Relaxed structures: P63/mmc Hf(0001) on Pm-3m Sc3InN(111)

4 cells of Hf(0001) on 1 of Sc3InN(111), with [2-1-10] along [10-1]; the film is strained by −1.1% and −1.1% in the plane and +0.4% along its normal. The learned potential PET-MAD placed the film on the substrate, for up to three pairs of terminations. DFT then relaxed up to 6 Å on each side of the interface, with the rest of the substrate held and the rest of the film rigid, and the same atoms of each slab alone.

The interface (Hf20In5N5Sc15), relaxed in r2SCAN+rVV10:
45
Lattice="6.2975 0 0 -3.1488 5.4538 0 0 0 36" pbc="T T F"
In 3.156 1.816 6.518
Sc 0 1.76 6.604
Sc -1.615 4.571 6.605
Sc 1.625 4.57 6.597
N 3.147 5.448 7.868
Sc 1.571 0.909 9.148
Sc 4.723 0.906 9.149
In 0.002 3.634 9.118
Sc 3.15 3.634 9.148
N 3.149 1.816 10.422
In 0 0 11.697
Sc 3.149 0 11.697
Sc -1.574 2.727 11.697
Sc 1.574 2.727 11.697
N 0.001 3.636 12.975
Sc 0.001 1.821 14.259
In 3.15 1.818 14.256
Sc -1.572 4.545 14.257
Sc 1.573 4.544 14.259
N 0.002 0 15.528
Sc 1.56 0.899 16.847
Sc 4.744 0.898 16.85
In 0.003 3.636 16.793
Sc 3.152 3.656 16.847
N 3.15 1.819 18.064
Hf 3.15 0.016 19.404
Hf 1.588 2.722 19.404
Hf 4.712 2.722 19.404
Hf 0.002 0.002 19.621
Hf -0.001 3.639 21.892
Hf 1.597 0.926 21.979
Hf 4.699 0.926 21.982
Hf 3.148 3.612 21.979
Hf -0.001 0.004 24.5
Hf 3.148 0.004 24.5
Hf -1.575 2.731 24.5
Hf 1.573 2.731 24.5
Hf 1.573 0.911 27.068
Hf 4.721 0.911 27.068
Hf -0.002 3.638 27.068
Hf 3.147 3.638 27.068
Hf 3.144 0.003 29.505
Hf 6.293 0.003 29.505
Hf 1.57 2.73 29.505
Hf 4.718 2.73 29.505

The strained slab of P63/mmc Hf(0001) alone (Hf20), relaxed in r2SCAN+rVV10:
20
Lattice="6.2975 0 0 -3.1488 5.4538 0 0 0 23.04" pbc="T T F"
Hf -1.558 2.724 6.552
Hf 1.59 2.724 6.552
Hf -3.133 5.451 6.552
Hf 0.016 5.451 6.552
Hf 1.581 0.911 8.925
Hf 4.73 0.911 8.925
Hf 0.007 3.638 8.925
Hf 3.156 3.638 8.925
Hf 0.009 0.001 11.516
Hf 3.158 0.001 11.516
Hf -1.566 2.728 11.516
Hf 1.583 2.728 11.516
Hf 1.582 0.909 14.084
Hf 4.731 0.909 14.084
Hf 0.008 3.636 14.084
Hf 3.157 3.636 14.084
Hf 0.005 0 16.521
Hf 3.154 0 16.521
Hf -1.57 2.727 16.521
Hf 1.579 2.727 16.521

The interface (Hf20In5N5Sc15), relaxed in r2SCAN+rVV10:
45
Lattice="6.2975 0 0 -3.1488 5.4538 0 0 0 38.4" pbc="T T F"
N 3.146 5.452 7.295
Sc 1.546 0.886 8.088
Sc 4.755 0.889 8.098
Sc 3.148 3.667 8.089
In 0.001 3.631 8.301
N 3.148 1.811 9.498
Sc 1.576 2.724 10.735
Sc 4.722 2.726 10.733
Sc 0.001 5.453 10.735
In -3.148 5.452 10.821
N 0 3.633 12.063
Sc 0 1.818 13.329
In 3.149 1.818 13.329
Sc -1.574 4.545 13.329
Sc 1.574 4.545 13.329
N -0.001 0.001 14.617
Sc 1.57 0.908 15.905
Sc 4.727 0.907 15.905
In 0 3.637 15.91
Sc 3.147 3.641 15.905
N 3.15 1.818 17.113
In 0 0.001 18.452
Sc 3.146 0.014 18.477
Sc 1.582 2.723 18.479
Sc 4.711 2.724 18.477
Hf 1.578 0.917 21.091
Hf 4.709 0.919 21.089
Hf 3.145 3.631 21.091
Hf -0.006 3.641 21.17
Hf 6.291 0.006 23.542
Hf 3.146 0.015 23.612
Hf 1.58 2.725 23.613
Hf 4.711 2.724 23.612
Hf 1.569 0.914 26.13
Hf 4.718 0.914 26.13
Hf -0.006 3.641 26.13
Hf 3.143 3.641 26.13
Hf 3.144 0.004 28.698
Hf 6.293 0.004 28.698
Hf 1.57 2.731 28.698
Hf 4.719 2.731 28.698
Hf 1.568 0.91 31.135
Hf 4.716 0.91 31.135
Hf -0.007 3.637 31.135
Hf 3.142 3.637 31.135
